Relaxed structures: amorphous SiO2/HfO2 with an oxide layer of 75% Al and 25% Bi

Each slab has the added oxide between SiO2 below and HfO2 above. Learned potentials melted, quenched and relaxed it. DFT then relaxed only its middle, for up to 12 steps.

A slab (Al6Bi2Hf24O108Si24), relaxed in r2SCAN:
164
Lattice="10.5 0 0 0 10.5 0 0 0 29" pbc="T T F"
O 5.556 5.339 5.49
O 2.915 6.08 5.516
O 3.831 10.454 5.529
O 4.749 7.971 5.61
O 6.627 9.704 5.633
O 1.243 9.675 5.764
O 7.293 3.114 6.042
Si 4.431 6.442 5.995
O 9.223 9.119 6.032
O 0.517 7.113 6.149
Si 5.069 9.499 6.069
O 1.045 4.351 6.15
Si 2.395 0.167 6.327
O 1.891 1.73 6.382
Si 1.555 5.878 6.406
O 9.864 2.401 6.453
Si 6.113 4.17 6.488
Si 0.204 8.68 6.54
Si 7.862 9.688 6.71
Si 0.844 2.901 6.887
Si 8.362 2.306 7.019
O 4.822 3.277 6.96
O 8.015 0.734 7.198
O 4.457 6.346 7.609
O 5.171 9.845 7.668
O 6.718 4.893 7.827
O 2.683 10.059 7.814
O 7.599 8.615 7.925
O 1.917 5.953 7.987
O 0.293 8.938 8.147
Si 4.509 2.993 8.54
O 8.348 3.036 8.49
O 0.941 3.118 8.5
Si 4.021 10.445 8.65
O 3.85 1.557 8.739
Si 3.371 5.82 8.672
Si 7.117 3.914 9.071
O 3.652 4.265 9.089
O 5.887 2.929 9.406
Si 7.89 8.486 9.508
O 9.333 7.778 9.721
Si 0.174 8.665 9.722
Si 0.408 2.869 10.032
O 7.966 10.029 10.044
O 9.727 1.742 10.072
O 3.483 6.506 10.133
O 4.185 9.742 10.05
O 7.477 4.813 10.346
O 1.476 7.968 10.292
O 10.341 4.361 10.383
O 6.952 7.459 10.389
O 10.448 9.925 10.718
Si 9.149 0.413 10.777
O 1.436 2.486 11.229
Si 7.528 6.167 11.226
Si 2.609 7.324 11.213
Si 4.179 9.783 11.668
O 8.996 6.443 11.833
O 3.608 8.29 12.04
O 3.285 0.473 12.194
O 8.498 0.808 12.201
O 5.679 9.917 12.225
Bi 0.006 5.117 12.257
O 1.83 6.519 12.424
Al 2.191 1.725 12.611
O 6.606 5.826 12.564
Hf 7.056 0.109 13.396
O 2.959 2.932 13.638
O 1.175 0.872 13.842
O 1.77 8.733 13.972
Si 7.068 5.544 14.08
O 8.641 5.316 14.245
Al 2.291 7.099 14.248
O 8.506 9.496 14.206
O 3.197 5.479 14.322
O 7.156 1.671 14.592
Si 2.573 3.989 14.737
Si 1.82 10.146 14.687
O 6.157 4.364 14.87
O 0.975 4.036 15.014
O 6.496 6.756 15.039
O 5.955 9.503 15.135
Bi 9.526 0.985 15.342
O 0.931 6.702 15.432
O 3.801 7.568 15.43
O 3.221 10.402 15.424
Al 6.935 2.956 15.715
Hf 7.572 8.511 15.725
Hf 10.01 5.205 15.763
Hf 4.705 5.802 15.754
Al 4.381 9.215 15.906
O 0.65 9.999 15.937
O 8.619 3.488 16.09
O 3.446 4.016 16.173
O 9.139 7.033 16.473
O 8.408 10.221 16.619
Hf 0.376 8.21 16.834
O 6.511 2.492 17.373
O 7.031 8.125 17.591
O 10.327 4.781 17.705
O 4.91 5.486 17.717
O 4.504 9.117 17.69
O 9.687 1.603 17.82
O 1.903 7.89 17.947
O 7.793 5.344 18.044
Hf 8.663 3.454 18.138
Hf 3.207 4.098 18.245
O 2.087 2.578 18.273
O 9.537 8.685 18.28
Al 8.486 7.096 18.385
Al 8.86 10.383 18.37
O 7.188 0.109 19.049
O 1.909 5.267 19.098
Hf 3.051 8.911 19.119
Hf 6.036 8.791 19.222
O 1.941 10.492 19.224
Hf 0.761 1.504 19.314
Hf 5.987 1.744 19.259
Hf 6.247 5.29 19.309
Si 0.317 5.176 19.375
O 9.863 6.486 19.543
O 7.251 3.386 19.635
O 4.628 3.526 19.599
O 10.118 3.651 19.748
O 7.172 7.081 19.735
O 4.706 0.047 19.762
O 9.763 0.238 19.842
O 4.478 7.423 19.751
O 0.605 1.814 21.382
O 5.855 1.814 21.38
O 0.606 5.315 21.384
O 5.856 5.316 21.382
O 0.609 8.809 21.387
O 5.857 8.812 21.383
O 3.328 1.822 21.576
O 8.578 1.813 21.574
O 3.327 5.325 21.578
O 8.579 5.317 21.578
O 3.328 8.82 21.578
O 8.58 8.814 21.577
Hf 4.444 0.07 21.864
Hf 9.694 0.065 21.865
Hf 4.443 3.573 21.864
Hf 9.693 3.566 21.865
Hf 4.446 7.071 21.866
Hf 9.697 7.066 21.869
Hf 1.858 1.821 22.966
Hf 7.106 1.814 22.965
Hf 1.858 5.321 22.97
Hf 7.108 5.315 22.967
Hf 1.861 8.819 22.971
Hf 7.109 8.814 22.967
O 0.562 0.07 23.34
O 5.811 0.069 23.339
O 0.562 3.571 23.34
O 5.812 3.569 23.338
O 0.567 7.065 23.345
O 5.816 7.066 23.34
O 3.004 0.072 23.389
O 8.253 0.064 23.389
O 3.004 3.572 23.39
O 8.253 3.563 23.388
O 3.01 7.073 23.397
O 8.258 7.066 23.395

A slab (Al6Bi2Hf24O108Si24), relaxed in r2SCAN:
164
Lattice="10.5 0 0 0 10.5 0 0 0 28" pbc="T T F"
O 7.792 6.409 5.005
O 9.318 0.576 5.118
O 5.131 6.697 5.113
O 0.735 9.336 5.142
O 4.4 3.028 5.195
O 6.5 4.325 5.158
O 9.634 3.344 5.289
O 7.236 1.981 5.443
O 1.735 3.892 5.38
O 2.828 7.731 5.402
O 10.344 5.91 5.496
Si 6.416 5.857 5.579
Si 8.843 1.992 5.779
Si 5.953 2.95 5.76
O 9.013 8.357 5.758
Si 0.259 4.372 5.899
Si 9.833 9.723 5.855
Si 9.035 6.769 5.96
Si 2.049 9.017 6
Si 3.193 3.701 6.108
O 2.794 10.474 6.107
Si 3.943 6.858 6.215
O 3.531 5.275 6.589
O 3.059 2.506 7.23
O 6.294 5.914 7.209
O 9.304 1.963 7.348
O 5.747 2.725 7.349
Si 2.815 0.906 7.46
O 0.318 4.396 7.527
O 8.743 6.346 7.533
O 4.352 7.884 7.452
O 1.593 8.544 7.482
O 9.842 10.011 7.455
Si 10.226 0.905 8.182
O 1.346 0.961 8.151
O 3.918 0.04 8.345
Si 7.461 5.685 8.311
O 7.516 4.09 8.628
Si 4.248 8.938 8.7
Si 6.308 2.995 8.827
O 1.204 6.489 8.924
Si 0.924 4.899 8.963
Si 1.575 8.029 9.012
O 7.028 1.659 9.393
O 2.271 4.185 9.457
O 7.054 6.484 9.641
O 3.059 8.339 9.615
O 5.629 8.803 9.556
O 9.645 1.053 9.685
O 5.173 3.48 9.886
O 10.194 4.687 9.991
O 0.59 8.861 9.984
Si 8.298 1.609 10.397
Si 6.632 7.85 10.404
Al 3.512 3.784 10.585
O 7.969 8.674 10.749
O 8.424 3.089 11.065
O 1.621 0.381 11.394
Si 9.825 3.921 11.361
Si 0.888 9.45 11.474
O 7.915 0.615 11.6
O 0.392 2.755 11.614
O 2.998 2.53 11.712
O 4.128 5.055 11.707
O 6.045 7.272 11.818
Bi 6.263 4.845 11.947
Si 8.387 9.618 12.006
Si 1.599 1.833 12.179
O 9.964 9.61 12.233
O 1.729 8.365 12.321
O 9.509 4.98 12.517
Bi 5.122 0.775 12.635
Al 6.069 8.244 13.337
O 7.567 9.224 13.332
O 4.801 9.375 13.278
O 1.615 4.732 13.423
O 1.258 1.52 13.717
O 5.538 4.1 13.724
Hf 3.433 5.145 13.71
Al 0.054 5.356 13.879
Si 1.809 8.024 13.913
O 6.66 1.326 14.08
O 3.069 7.028 14.129
O 4.049 1.546 14.214
O 0.365 7.144 14.289
O 6.424 7 14.503
O 1.665 9.336 14.821
Hf 5.282 2.574 15.243
O 9.557 9.619 15.236
Hf 0.582 0.593 15.341
O 9.853 4.719 15.303
O 3.709 4.207 15.44
Hf 7.842 0.337 15.474
O 9.334 1.669 15.643
Al 10.1 8.015 15.725
Si 6.96 7.34 15.963
O 6.71 8.945 16.281
O 8.576 7.172 16.357
O 6.538 1.501 16.547
O 1.122 2.324 16.743
O 4.075 2.19 16.889
Hf 9.852 3.665 16.892
O 0.844 7.739 16.974
O 3.782 8.338 17.027
O 6.318 6.395 17.136
Hf 2.836 3.819 17.203
O 0.891 10.261 17.22
O 7.928 3.558 17.334
O 1.141 4.86 17.46
Al 2.218 9.006 17.586
O 8.259 10.488 17.654
Al 6.897 9.437 18.013
O 3.793 5.283 18.078
Hf 7.601 1.871 18.335
Hf 4.435 7.075 18.312
Hf 1.05 1.275 18.527
O 9.506 5.209 18.488
Hf 8.01 6.424 18.518
Hf 0.68 6.503 18.525
Hf 4.394 1.228 18.611
O 2.788 10.474 18.646
O 5.923 0.079 18.794
O 9.721 2.283 18.833
O 2.575 2.625 18.994
O 2.413 7.738 19.007
O 9.463 7.72 18.976
O 6.343 7.981 18.972
O 5.91 2.689 19.083
O 4.31 1.418 20.65
O 0.813 6.668 20.642
O 4.313 6.67 20.642
O 7.814 6.669 20.644
O 0.813 1.417 20.65
O 7.811 1.419 20.652
O 0.813 3.944 20.84
O 4.31 3.944 20.837
O 7.812 3.945 20.84
O 0.812 9.196 20.84
O 4.318 9.197 20.839
O 7.816 9.198 20.836
Hf 2.561 2.827 21.132
Hf 6.06 2.829 21.129
Hf 9.561 2.829 21.131
Hf 2.565 8.081 21.122
Hf 6.066 8.081 21.123
Hf 9.563 8.08 21.125
Hf 0.813 0.164 22.234
Hf 4.315 0.164 22.233
Hf 7.815 0.165 22.233
Hf 0.814 5.416 22.227
Hf 4.312 5.417 22.225
Hf 7.813 5.417 22.227
O 2.561 1.457 22.608
O 6.058 1.461 22.606
O 9.565 1.459 22.606
O 2.562 6.709 22.595
O 6.063 6.712 22.597
O 9.566 6.71 22.599
O 2.563 4.267 22.657
O 6.061 4.271 22.651
O 9.562 4.269 22.654
O 2.566 9.515 22.653
O 6.068 9.518 22.655
O 9.561 9.516 22.658

A slab (Al6Bi2Hf24O108Si24), relaxed in r2SCAN:
164
Lattice="10.5 0 0 0 10.5 0 0 0 29" pbc="T T F"
O 3.676 7.601 5.319
O 5.307 5.463 5.534
O 3.082 10.198 5.452
O 2.122 2.226 5.615
O 2.661 4.949 5.609
O 0.123 4.007 5.81
O 5.762 9.239 5.825
Si 3.829 6.07 5.915
O 0.396 0.261 6.043
Si 4.127 9.036 5.997
O 7.866 4.524 6.067
O 7.292 7.121 6.059
O 8.358 9.813 6.122
Si 1.979 0.696 6.191
O 8.884 2.026 6.168
Si 1.704 3.715 6.172
Si 6.698 5.622 6.414
Si 9.169 3.607 6.492
Si 7.172 8.71 6.491
Si 9.377 0.523 6.62
O 3.804 6.419 7.498
O 4.008 9.13 7.614
O 2.336 0.606 7.786
O 1.901 3.538 7.774
O 6.119 5.39 7.966
O 9.402 3.874 8.078
O 7.287 8.563 8.125
O 9.405 0.626 8.247
O 8.967 6.445 8.361
Si 3.455 10.267 8.61
Si 4.685 5.792 8.69
Si 9.754 5.168 8.982
O 0.86 5.498 9.035
Si 8.414 7.812 9.036
O 4.608 0.813 9.132
Si 2.018 4.351 9.14
O 3.598 4.702 9.288
O 9.608 8.847 9.361
Si 9.531 10.431 9.675
O 2.779 9.501 9.847
O 5.023 6.546 10.088
O 1.554 3.417 10.371
O 0.348 0.338 10.499
O 9.39 4.891 10.496
O 7.829 7.391 10.46
O 8.281 0.422 10.569
Si 4.73 1.224 10.725
O 6.178 1.813 11.021
O 3.737 2.381 11.215
Si 3.145 9.338 11.409
Si 7.64 1.497 11.59
Si 2.285 2.879 11.702
Si 4.746 6.814 11.684
O 4.367 10.408 11.659
O 8.481 2.864 11.778
O 3.518 7.843 11.77
Si 8.913 4.423 11.948
Si 7.576 7.029 12.007
Si 0.755 0.289 12.059
O 7.645 5.399 12.254
O 6.06 7.517 12.274
O 1.845 9.626 12.312
O 1.493 1.661 12.393
O 4.358 5.647 12.744
O 2.299 3.931 12.879
O 8.546 7.761 13.035
O 10.033 0.096 13.05
O 7.506 0.811 13.056
O 10.052 4.651 13.083
Al 1.118 4.598 13.914
Si 8.847 0.655 13.995
Si 4.117 5.739 14.363
O 9.167 2.123 14.575
O 2.479 5.596 14.731
Bi 4.42 0.896 14.879
O 4.543 7.217 14.933
Bi 8.897 7.147 15.05
O 8.611 10.057 15.119
O 4.942 4.612 15.159
O 7.846 5.197 15.437
O 0.449 4.447 15.569
O 3.037 9.865 15.577
Hf 9.048 3.631 15.783
O 5.676 10.107 15.803
O 7.361 8.035 16.272
Al 7.353 9.83 16.268
Al 6.21 4.585 16.359
Al 1.738 5.64 16.422
O 0.546 6.986 16.426
O 7.16 3.011 16.478
Hf 4.093 8.231 16.519
O 0.705 1.484 16.627
O 3.469 1.684 16.615
Al 2.079 0.425 16.689
O 2.936 6.827 17.192
O 6.147 5.88 17.617
O 7.652 0.388 17.672
O 1.957 4.289 17.799
O 1.702 9.511 17.804
O 9.329 3.534 17.862
O 5.244 3.616 17.91
O 9.042 6.329 18.068
O 5.466 8.61 18.053
O 9.061 8.831 18.091
Hf 0.234 7.759 18.186
Al 3.863 2.495 18.307
Hf 0.622 2.59 18.251
Hf 7.327 7.448 18.307
Hf 6.878 2.185 18.368
O 5.096 1.237 18.693
O 2.394 1.596 18.853
O 10.466 0.996 19.373
Hf 9.059 4.941 19.508
Hf 5.516 5.05 19.479
O 0.594 6.294 19.515
Hf 8.864 10.282 19.517
Hf 2.272 5.194 19.634
Hf 5.573 10.009 19.557
O 3.938 6.206 19.732
Hf 1.835 10.321 19.65
O 7.337 3.619 19.803
O 3.763 3.587 19.931
O 7.265 6.124 19.895
O 7.29 0.939 20.009
O 0.313 3.74 20.03
O 7.267 8.822 19.976
O 0.296 8.984 20.037
O 3.685 9.433 19.991
O 2.031 4.804 21.671
O 5.533 4.807 21.673
O 9.022 4.806 21.675
O 2.029 10.053 21.667
O 5.529 10.056 21.661
O 9.02 10.055 21.663
O 2.033 2.276 21.86
O 5.53 2.279 21.865
O 9.028 2.279 21.863
O 2.032 7.526 21.862
O 5.535 7.525 21.866
O 9.031 7.525 21.863
Hf 0.281 8.64 22.148
Hf 3.784 8.639 22.146
Hf 7.281 8.641 22.147
Hf 0.281 3.392 22.152
Hf 3.782 3.392 22.153
Hf 7.279 3.395 22.156
Hf 2.031 0.803 23.25
Hf 5.529 0.801 23.249
Hf 9.027 0.805 23.249
Hf 2.032 6.055 23.254
Hf 5.533 6.054 23.259
Hf 9.03 6.056 23.259
O 0.282 4.758 23.626
O 3.781 4.758 23.628
O 7.278 4.758 23.637
O 0.274 10.008 23.619
O 3.783 10.005 23.619
O 7.276 10.008 23.621
O 0.282 1.948 23.672
O 3.778 1.948 23.679
O 7.279 1.95 23.679
O 0.282 7.201 23.677
O 3.782 7.2 23.677
O 7.284 7.203 23.681

A slab (Al6Bi2Hf24O108Si24), relaxed in r2SCAN:
164
Lattice="10.5 0 0 0 10.5 0 0 0 29" pbc="T T F"
O 2.317 4.683 5.327
O 4.77 3.497 5.52
O 10.159 4.002 5.489
O 4.715 6.122 5.597
O 7.372 3.883 5.879
Si 3.841 4.795 5.919
O 1.594 2.268 6.101
Si 1.159 3.825 6.115
O 6.919 7.622 6.131
O 6.469 1.469 6.352
Si 6.066 3.047 6.403
Si 8.874 3.632 6.441
O 2.811 0.039 6.473
O 8.157 9.908 6.474
Si 5.41 7.195 6.607
O 8.982 2.022 6.734
O 4.389 8.449 6.675
O 9.612 7.793 6.888
Si 7.846 0.887 7.03
Si 8.081 8.376 7.015
Si 2.26 1.358 7.249
Si 3.17 9.232 7.366
O 3.602 4.779 7.518
O 1.856 8.238 7.533
O 1.033 4.197 7.702
O 8.996 4.578 7.763
O 5.712 3.369 7.975
Si 0.318 7.854 8.008
O 3.384 2.216 8.062
O 5.585 6.609 8.122
O 1.217 0.791 8.352
Si 4.162 3.597 8.461
O 7.768 0.681 8.615
Si 10.361 4.846 8.616
O 7.567 8.204 8.574
O 3.718 9.927 8.742
O 0.245 6.421 8.782
O 10.392 9.069 8.985
Si 6.557 7.15 9.323
Si 0.656 10.36 9.523
Si 7.332 1.487 9.982
O 10.457 3.98 9.973
O 4.13 3.757 10.057
O 7.397 5.987 10.106
O 5.757 1.662 10.167
O 8.063 2.946 10.168
Si 3.321 10.285 10.302
O 10.199 0.791 10.373
O 5.708 7.788 10.526
O 1.8 9.779 10.49
O 3.31 1.35 10.709
Si 4.518 2.405 10.92
Si 9.297 3.579 11.026
O 7.831 0.626 11.286
O 4.185 9.55 11.41
Si 9.372 0.868 11.73
Si 7.886 6.076 11.666
O 9.111 4.995 11.782
O 3.532 6.93 11.77
Si 4.677 8.053 11.756
O 8.288 7.577 12.024
O 9.65 2.431 12.161
O 4.799 2.819 12.418
O 6.877 5.394 12.763
O 9.695 10.212 12.812
Bi 2.156 5.907 12.955
O 5.312 8.187 13.229
Al 8.461 8.848 13.166
Al 4.583 3.531 13.955
O 7.202 9.74 13.982
O 3.509 4.894 14.185
Si 7.346 4.903 14.259
O 1.165 3.746 14.36
O 8.531 3.715 14.398
Si 5.682 9.289 14.38
O 4.789 0.129 14.492
O 1.996 7.397 14.501
O 9.473 8.329 14.478
O 6.125 3.903 14.718
Al 10.165 3.182 14.922
Hf 0.085 10.156 14.852
O 9.651 1.443 15.029
O 1.907 0.236 15.082
O 3.672 2.567 15.143
O 7.847 6.152 15.074
Bi 7.449 1.938 15.284
Al 3.525 0.807 15.49
Al 2.478 3.875 15.564
Al 8.893 7.315 15.837
O 5.589 8.541 15.809
Si 1.659 6.908 15.98
O 0.038 6.693 16.256
O 2.106 5.416 16.414
O 10.31 3.418 16.64
O 10.074 9.49 16.587
O 4.038 0.791 17.22
O 7.328 2.8 17.202
O 7.934 7.733 17.314
O 2.195 7.776 17.274
O 2.198 3.223 17.404
O 6.688 -0.001 17.739
Hf 5.957 8.435 17.726
O 1.464 0.159 17.936
Hf 0.426 5.105 17.855
O 8.883 5.28 17.88
Hf 0.576 2.005 18.02
Hf 5.626 1.841 18.1
O 4.867 3.681 18.107
Hf 0.517 8.828 18.19
O 4.946 6.755 18.256
O 9.306 1.313 18.447
O 0.031 6.853 18.866
O 4.352 9.086 18.901
Hf 8.296 3.651 18.974
Hf 3.126 0.148 19.118
O 10.327 3.644 19.141
Hf 3.306 7.244 19.1
Hf 3.268 3.501 19.159
Hf 8.502 6.978 19.161
Hf 8.081 10.494 19.218
O 2.272 5.358 19.37
O 9.485 9.056 19.365
O 4.365 1.693 19.636
O 7.037 8.615 19.623
O 1.846 1.935 19.668
O 7.075 1.887 19.671
O 7.341 5.306 19.742
O 1.964 8.854 19.7
O 3.118 0.082 21.315
O 8.369 0.075 21.323
O 3.116 3.584 21.319
O 8.366 3.581 21.323
O 3.111 7.091 21.317
O 8.363 7.08 21.322
O 0.592 0.083 21.51
O 5.843 0.082 21.516
O 0.59 3.584 21.511
O 5.843 3.582 21.517
O 0.587 7.085 21.511
O 5.838 7.082 21.514
Hf 1.708 1.833 21.8
Hf 6.958 1.831 21.809
Hf 1.704 5.336 21.802
Hf 6.955 5.334 21.807
Hf 1.707 8.834 21.799
Hf 6.956 8.832 21.807
Hf 4.371 0.081 22.901
Hf 9.626 0.079 22.903
Hf 4.371 3.581 22.904
Hf 9.623 3.581 22.904
Hf 4.368 7.084 22.902
Hf 9.621 7.082 22.903
O 0.272 1.831 23.324
O 3.079 1.835 23.272
O 5.519 1.831 23.329
O 8.332 1.834 23.278
O 0.27 5.333 23.326
O 3.076 5.338 23.273
O 5.516 5.333 23.329
O 8.329 5.334 23.277
O 0.271 8.833 23.326
O 3.078 8.838 23.273
O 5.519 8.83 23.329
O 8.329 8.831 23.279

A slab (Al6Bi2Hf24O108Si24), relaxed in r2SCAN:
164
Lattice="10.5 0 0 0 10.5 0 0 0 29" pbc="T T F"
O 1.498 8.148 5.268
O 4.139 8.991 5.398
O 9.318 9.075 5.37
O 6.758 9.815 5.638
O 3.448 6.298 5.688
Si 2.994 7.885 5.871
Si 0.307 8.926 6.059
O 0.81 10.486 6.163
Si 5.265 9.789 6.324
Si 8.231 9.89 6.296
O 5.073 0.924 6.498
O 8.931 0.849 6.688
O 4.364 3.748 6.729
O 0.397 2.699 6.941
Si 3.603 5.219 6.949
Si 0.012 1.104 7.051
Si 4.455 2.186 7.336
O 2.082 4.79 7.38
O 2.952 1.601 7.534
O 2.825 8.132 7.479
O 10.45 8.149 7.478
O 5.263 8.869 7.702
O 8.076 9.159 7.729
Si 1.056 3.74 8.049
O 4.382 6.175 8.057
O 8.307 6.559 8.149
Si 4.171 7.804 8.337
Si 9.045 8.014 8.307
O 0.596 0.721 8.549
O 5.297 2.321 8.735
O 6.665 4.502 8.85
Si 2.056 1.378 8.867
O 10.365 4.466 8.856
O 1.814 2.943 9.235
Si 7.471 5.826 9.334
Si 5.896 3.4 9.778
O 6.391 6.859 9.833
O 9.174 8.327 9.916
O 4.252 8.041 9.954
O 2.631 0.748 10.235
O 8.089 0.264 10.448
Si 9.811 4.377 10.359
O 8.55 5.399 10.495
O 9.46 2.876 10.647
O 4.66 4.078 10.576
O 6.703 2.541 10.877
Si 8.283 9.268 10.926
Si 5.493 7.567 11.052
Al 8.257 1.821 11.248
O 6.816 8.663 11.314
Bi 5.193 0.26 11.433
O 0.486 4.96 11.36
Si 2.195 1.152 11.798
O 1.823 2.705 12.009
Si 4.552 4.803 12.029
O 5.311 6.214 11.972
O 0.839 0.339 12.111
O 2.95 5.079 12.239
Si 1.576 4.242 12.335
O 9.34 9.318 12.264
O 4.654 8.507 12.363
Bi 0.503 7.662 12.467
O 3.506 0.78 12.631
O 8.943 1.432 12.813
O 6.379 0.342 13.043
Si 9.965 0.252 12.974
O 5.182 3.844 13.151
O 2.124 8.685 13.254
Si 3.642 8.293 13.693
O 0.922 4.495 13.803
O 9.994 7.366 14.22
Al 6.229 9.593 14.202
O 7.421 8.351 14.299
O 3.519 6.923 14.499
O 10.306 10.418 14.511
Si 5.566 3.648 14.738
O 4.483 9.381 14.657
O 7.175 3.631 14.995
Si 8.646 7.659 15.063
O 4.849 2.222 15.161
O 1.34 2.303 15.224
Si 1.007 3.892 15.298
O 4.997 4.902 15.538
O 8.248 6.326 15.844
O 6.453 10.466 15.802
Al 8.241 4.605 15.919
Al 3.628 5.862 15.904
Hf 4.401 0.559 16.041
O 9.995 3.996 16.022
Hf 0.684 0.69 16.122
O 2.23 4.62 16.11
O 9.009 8.798 16.279
O 2.498 10.182 16.313
Al 8.05 10.36 16.438
O 9.161 1.117 16.871
O 3.654 7.06 17.286
O 3.867 1.709 17.676
O 8.064 4.405 17.733
O 0.961 2.064 17.831
O 0.84 7.492 17.944
O 4.631 9.681 17.933
O 4.192 4.565 17.999
Hf 2.581 8.633 17.968
O 0.668 9.973 17.956
O 7.622 9.672 18.119
Hf 9.762 3.338 18.167
Hf 2.655 3.403 18.251
O 0.843 4.562 18.277
Hf 9.658 8.604 18.274
Al 6.07 8.832 18.577
O 6.19 7.118 18.885
O 6.176 1.722 19.327
Hf 4.347 5.939 19.327
O 9.3 6.989 19.35
Hf 4.358 0.796 19.434
Hf 7.718 5.6 19.406
Hf 0.918 0.797 19.516
O 9.497 1.841 19.546
Hf 0.945 6.102 19.507
Hf 7.798 0.715 19.588
O 2.686 7.225 19.634
O 2.58 9.91 19.738
O 2.609 1.984 19.82
O 9.421 4.487 19.941
O 2.6 4.694 19.967
O 6.022 4.764 20.005
O 6.034 9.788 20.046
O 9.58 9.789 19.954
O 0.806 0.526 21.603
O 4.291 0.518 21.598
O 7.811 0.52 21.603
O 0.807 5.775 21.598
O 4.307 5.771 21.601
O 7.789 5.774 21.603
O 4.3 3.242 21.784
O 7.795 3.248 21.791
O 0.801 3.252 21.801
O 0.806 8.498 21.79
O 4.304 8.494 21.792
O 7.807 8.498 21.8
Hf 2.554 4.365 22.082
Hf 6.046 4.367 22.086
Hf 9.548 4.363 22.083
Hf 2.554 9.616 22.084
Hf 6.053 9.609 22.082
Hf 9.557 9.617 22.089
Hf 0.802 1.779 23.187
Hf 4.298 1.778 23.179
Hf 7.798 1.781 23.181
Hf 0.806 7.031 23.181
Hf 4.303 7.028 23.185
Hf 7.802 7.027 23.187
O 6.048 0.487 23.545
O 9.551 5.738 23.549
O 2.55 0.487 23.559
O 9.556 0.489 23.561
O 2.555 2.93 23.61
O 6.045 2.928 23.61
O 9.544 2.928 23.609
O 2.555 5.738 23.553
O 6.048 5.736 23.564
O 2.553 8.18 23.611
O 6.052 8.178 23.612
O 9.558 8.178 23.613

A slab (Al6Bi2Hf24O108Si24), relaxed in r2SCAN:
164
Lattice="10.5 0 0 0 10.5 0 0 0 29" pbc="T T F"
O 9.98 6.447 5.291
O 8.835 9.25 5.311
O 1.002 4.284 5.637
O 8.344 1.584 5.718
Si 9.176 7.733 5.929
O 8.813 4.104 6.032
O 4.013 0.08 6.092
O 3.7 4.014 6.054
Si 10.143 5.045 6.131
O 7.734 7.048 6.121
O 5.351 8.254 6.085
Si 8.335 0.041 6.24
O 2.123 1.965 6.157
O 6.27 3.27 6.303
Si 2.203 3.553 6.463
O 1.362 9.98 6.516
Si 7.845 2.907 6.553
O 6.756 10.362 6.58
Si 2.582 0.539 6.745
O 5.545 5.747 6.673
Si 5.262 9.753 6.708
Si 6.294 7.138 6.802
Si 5.084 4.227 6.871
O 10.095 8.07 7.226
O 9.394 0.018 7.495
Si 0.196 9.522 7.581
O 10.331 5.324 7.733
O 1.98 3.914 8.051
O 7.871 2.614 8.168
O 2.798 0.661 8.344
O 6.611 7.559 8.35
O 4.989 9.603 8.296
O 4.756 4.007 8.44
Si 0.583 4.335 8.78
O 10.26 2.956 8.953
O 0.914 9.46 9.03
Si 6.096 8.823 9.232
Si 8.768 2.766 9.486
O 7.441 9.644 9.621
Si 2.064 10.451 9.595
Si 4.597 3.94 10.057
O 0.795 5.096 10.179
O 1.317 1.094 10.441
O 8.616 1.44 10.367
O 8.55 4.08 10.42
O 6.078 4.096 10.637
O 5.381 8.427 10.622
O 3.03 9.589 10.55
O 4.009 2.591 10.678
O 3.824 5.265 10.688
Si 7.526 0.306 10.755
O 6.074 0.895 10.954
Si 7.367 4.455 11.467
Si 4.127 8.895 11.529
Al 4.583 1.371 11.834
Si 0.713 4.793 11.764
Si 1.318 1.66 11.929
O 0.831 3.203 12.024
O 7.296 5.983 11.979
Si 3.459 5.908 12.125
O 8.277 10.156 12.093
O 3.601 7.525 12.204
O 9.921 5.344 12.533
O 1.915 5.596 12.481
O 2.764 1.492 12.632
O 4.458 10.095 12.588
O 0.185 0.848 12.808
O 7.475 3.489 12.763
Bi 8.756 6.954 13.037
Si 9.24 0.265 13.257
O 5.645 1.637 13.392
O 4.249 5.191 13.366
Si 7.056 2.366 13.809
O 8.386 1.436 14.029
Al 5.096 0.032 14.326
O 9.53 9.569 14.307
O 5.462 8.827 14.581
Bi 2.122 2.23 14.896
Si 4.544 5.318 14.951
O 6.146 5.766 15.045
O 8.899 6.096 15.045
O 6.744 3.108 15.237
O 3.865 1.008 15.358
O 6.252 0.554 15.653
O 4.199 3.95 15.778
O 3.924 6.588 15.751
O 9.328 3.714 15.931
O 1.499 4.144 16.029
Al 9.322 9.31 15.981
O 0.682 1.324 16.142
Hf 5.554 7.723 16.094
Hf 7.551 4.817 16.16
Hf 0.052 5.501 16.19
Hf 5.21 2.187 16.481
O 7.701 8.667 16.452
Al 9.663 2.063 16.555
O 10.27 7.905 16.66
O 8.892 0.325 16.947
Al 6.901 10.29 17.148
O 1.635 6.215 17.377
O 6.745 6.458 17.487
O 5.329 9.162 17.508
O 6.48 3.852 17.64
O 3.271 2.253 17.738
Hf 2.575 4.316 17.84
O 9.249 5.618 17.763
O 6.366 1.386 17.937
O 9.181 2.44 18.224
Hf 8.418 7.703 18.237
O 2.284 9.463 18.198
Hf 1.087 7.897 18.317
Al 7.412 2.681 18.752
O 4.216 4.785 18.823
O 9.93 9.027 18.832
Hf 2.58 0.73 18.911
O 7.397 9.46 18.894
O 0.977 4.008 18.961
Hf 9.391 0.477 19.173
Hf 6.038 5.471 19.196
Hf 9.77 4.757 19.624
O 4.833 7.229 19.624
Hf 5.465 9.144 19.557
O 0.744 1.091 19.69
O 7.749 4.226 19.679
O 0.418 6.613 19.749
O 4.272 0.265 19.792
O 7.734 6.798 19.831
O 7.819 1.395 19.927
O 2.534 3.011 21.423
O 6.038 3.016 21.425
O 9.535 3.013 21.419
O 2.549 8.265 21.43
O 6.045 8.267 21.435
O 9.54 8.262 21.432
O 2.54 0.489 21.62
O 6.04 0.492 21.627
O 9.54 0.488 21.614
O 2.54 5.742 21.618
O 6.04 5.743 21.625
O 9.54 5.741 21.618
Hf 0.789 1.607 21.904
Hf 4.289 1.607 21.911
Hf 7.791 1.607 21.908
Hf 0.791 6.858 21.913
Hf 4.292 6.859 21.917
Hf 7.792 6.861 21.918
Hf 2.536 4.272 23.004
Hf 6.038 4.272 23.009
Hf 9.538 4.271 23.003
Hf 2.541 9.523 23.012
Hf 6.042 9.525 23.016
Hf 9.542 9.525 23.01
O 0.788 0.175 23.436
O 4.288 0.175 23.44
O 7.795 0.176 23.437
O 0.787 2.982 23.373
O 4.287 2.982 23.378
O 7.789 2.983 23.377
O 0.789 5.421 23.433
O 4.286 5.421 23.44
O 7.791 5.422 23.438
O 0.794 8.233 23.382
O 4.292 8.235 23.387
O 7.792 8.234 23.39
